Relaxed structures from a DFT study of the aqueous half-reaction [SnF3(H2O)3]⁺ + 2 e⁻ ⇌ [SnF3]⁻ + 3 H2O

They can include metastable forms and fragments. Learned potentials proposed many of the starting structures.

A dissolved species (3 F, 6 H, 3 O and 1 Sn atoms, charge +1, singlet), relaxed in B3LYP-D4 in a continuum of water:
13
pbc="F F F"
Sn 0.415 -0.117 0.3
F 1.986 -0.648 1.343
F 0.842 -1.26 -1.23
F -0.295 1.047 1.704
O -1.215 0.632 -0.896
O 1.518 1.541 -0.512
O -0.758 -1.731 1.098
H -2.032 0.897 -0.432
H -1.483 0.107 -1.675
H 2.473 1.41 -0.662
H 1.158 1.967 -1.314
H -1.4 -1.515 1.802
H -1.209 -2.329 0.472

A dissolved species (3 F, 8 H, 4 O and 1 Sn atoms, charge +1, singlet), relaxed in B3LYP-D4 in a continuum of water:
16
pbc="F F F"
Sn 0.308 -0.17 -0.197
F 1.754 -0.957 -1.339
F 1.486 -0.012 1.355
F -1.106 -0.237 -1.544
O 0.223 -2.384 0.115
O -1.356 -0.697 1.247
O 1.279 1.543 -1.291
O -0.569 1.793 0.485
H -0.644 -2.766 0.336
H 0.596 -2.901 -0.621
H -2.251 -0.377 1.033
H -1.207 -0.493 2.188
H 0.706 2.203 -1.722
H 1.876 1.2 -1.981
H 0.074 2.499 0.683
H -1.168 1.756 1.252

A dissolved species (3 F, 6 H, 3 O and 1 Sn atoms, charge +1, singlet), relaxed in B3LYP-D4 in a continuum of water:
13
pbc="F F F"
Sn -0.061 0.489 0.203
F 1.414 -0.127 1.33
F -0.19 2.249 1.051
F -1.571 0.791 -1.002
O 1.279 1.294 -1.269
O 0.204 -1.363 -0.871
O -1.422 -0.401 1.607
H 1.859 2.03 -0.993
H 1.837 0.658 -1.757
H 0.636 -2.1 -0.397
H -0.572 -1.732 -1.335
H -2.313 -0.64 1.287
H -1.1 -1.149 2.146

A dissolved species (3 F, 6 H, 3 O and 1 Sn atoms, charge +1, singlet), relaxed in B3LYP-D4 in a continuum of water:
13
pbc="F F F"
Sn 0.702 0.434 -0.14
F 1.877 0.174 -1.684
F 2.101 0.405 1.229
F 0.565 2.383 -0.28
O -0.962 0.135 -1.472
O -0.866 0.492 1.338
O 0.561 -1.702 0.077
H -0.826 0.37 -2.41
H -1.82 0.515 -1.202
H -0.93 1.296 1.889
H -0.935 -0.274 1.94
H 0.789 -2.088 0.945
H -0.257 -2.139 -0.228

A dissolved species with 12 outer waters (3 F, 30 H, 15 O and 1 Sn atoms, charge +1, singlet), relaxed in B3LYP-D4 in a continuum of water:
49
pbc="F F F"
Sn 1.518 0.14 0.13
F 2.851 -1.259 0.584
F 2.606 1.516 1.077
F 0.226 1.578 -0.345
O 2.454 0.491 -1.708
O 0.25 -1.219 -0.875
O 0.494 -0.272 1.918
H 1.856 1.041 -2.331
H 2.695 -0.369 -2.215
H 0.216 -2.172 -0.524
H -0.704 -0.881 -0.947
H -0.497 -0.018 1.874
H 0.495 -1.243 2.202
O -2.164 4.202 -0.916
H -3.097 4.453 -0.846
H -1.902 3.925 -0.008
O 0.927 1.9 -3.254
H 0.925 1.592 -4.173
H -0.025 1.923 -2.981
O -2.146 -0.194 -0.99
H -2.859 -0.728 -1.372
H -2.063 0.615 -1.565
O 1.233 3.32 2.737
H 1.29 2.969 3.638
H 1.736 2.683 2.189
O 0.135 -2.763 2.621
H -0.794 -2.602 2.945
H 0.628 -3.148 3.362
O 2.875 -3.521 -0.952
H 3.038 -2.794 -0.317
H 1.954 -3.777 -0.738
O -1.214 2.981 1.398
H -0.499 3.251 2.016
H -0.71 2.469 0.727
O -2.341 -1.963 3.317
H -3.086 -2.484 2.981
H -2.36 -1.125 2.805
O 3.05 -1.685 -2.961
H 2.936 -2.429 -2.312
H 2.4 -1.85 -3.662
O -1.751 2.017 -2.512
H -2.341 2.104 -3.276
H -1.922 2.821 -1.954
O 0.223 -3.644 0.051
H -0.559 -4.17 -0.178
H 0.174 -3.482 1.027
O -2.015 0.332 1.732
H -1.956 1.312 1.803
H -2.179 0.155 0.775

A dissolved species with 12 outer waters (3 F, 24 H, 12 O and 1 Sn atoms, charge -1, singlet), relaxed in B3LYP-D4 in a continuum of water:
40
pbc="F F F"
Sn 0.862 0.437 2.398
F -0.292 1.774 1.254
F -0.237 -1.155 1.567
F 2.173 0.24 0.765
O -2.363 -2.408 2.734
H -2.776 -2.822 1.941
H -1.551 -1.985 2.379
O 1.775 0.235 -1.908
H 1.37 -0.619 -2.199
H 1.905 0.148 -0.937
O -1.454 -1.739 -0.78
H -1.918 -0.896 -1.032
H -0.971 -1.514 0.047
O 4.893 3.798 0.895
H 5.651 3.841 1.496
H 4.829 2.844 0.64
O -3.811 -0.153 3.219
H -4.752 -0.377 3.165
H -3.331 -1.009 3.062
O 4.349 0.846 -2.586
H 4.799 0.058 -2.927
H 3.408 0.566 -2.45
O -3.334 -3.41 0.314
H -4.215 -3.071 0.097
H -2.705 -2.817 -0.171
O 4.678 1.157 0.178
H 3.797 0.829 0.46
H 4.661 1.061 -0.803
O -3.03 1.563 1.188
H -2.061 1.661 1.303
H -3.314 0.941 1.899
O -0.278 2.061 -1.471
H 0.439 1.442 -1.742
H -0.243 2.034 -0.491
O 0.539 -2.117 -2.6
H -0.23 -2.023 -1.98
H 0.152 -2.092 -3.488
O -2.655 0.619 -1.393
H -1.834 1.144 -1.556
H -2.925 0.91 -0.488

A dissolved species with 12 outer waters (3 F, 28 H, 14 O and 1 Sn atoms, charge -1, singlet), relaxed in B3LYP-D4 in a continuum of water:
46
pbc="F F F"
Sn -0.451 1.6 0.35
F -0.907 1.852 -1.679
F 1.445 0.848 -0.22
F 0.517 3.563 0.247
O 0.835 0.864 3.898
O -1.015 -0.986 -0.303
H 0.765 1.853 3.925
H 0.036 0.569 3.435
H -1.99 -1.081 -0.227
H -0.608 -1.481 0.452
O 0.405 -2.218 1.665
H -0.018 -2.957 2.127
H 1.097 -2.635 1.087
O 2.934 0.725 2.044
H 2.457 0.66 1.189
H 2.216 0.689 2.718
O 2.238 -3.247 -0.07
H 1.682 -3.842 -0.623
H 2.382 -2.466 -0.658
O -0.127 -2.109 -2.619
H -0.73 -1.821 -3.345
H -0.504 -1.707 -1.795
O 2.349 -1.095 -1.842
H 2.041 -0.352 -1.276
H 1.527 -1.411 -2.281
O 2.761 3.53 1.811
H 2.01 3.572 1.177
H 2.947 2.566 1.892
O -0.826 4.918 2.149
H -0.367 4.482 1.392
H -1.741 4.603 2.096
O -3.034 0.561 -2.68
H -3.351 0.02 -1.927
H -2.257 1.052 -2.321
O 0.485 -4.627 -1.771
H 0.213 -3.77 -2.186
H 0.935 -5.117 -2.476
O 0.931 3.612 3.919
H 0.197 4.052 3.434
H 1.671 3.648 3.267
O -1.894 -1.123 -4.494
H -2.366 -0.517 -3.864
H -2.567 -1.757 -4.785
O -3.784 -1.03 -0.45
H -4.226 -1.875 -0.63
H -4.314 -0.611 0.248
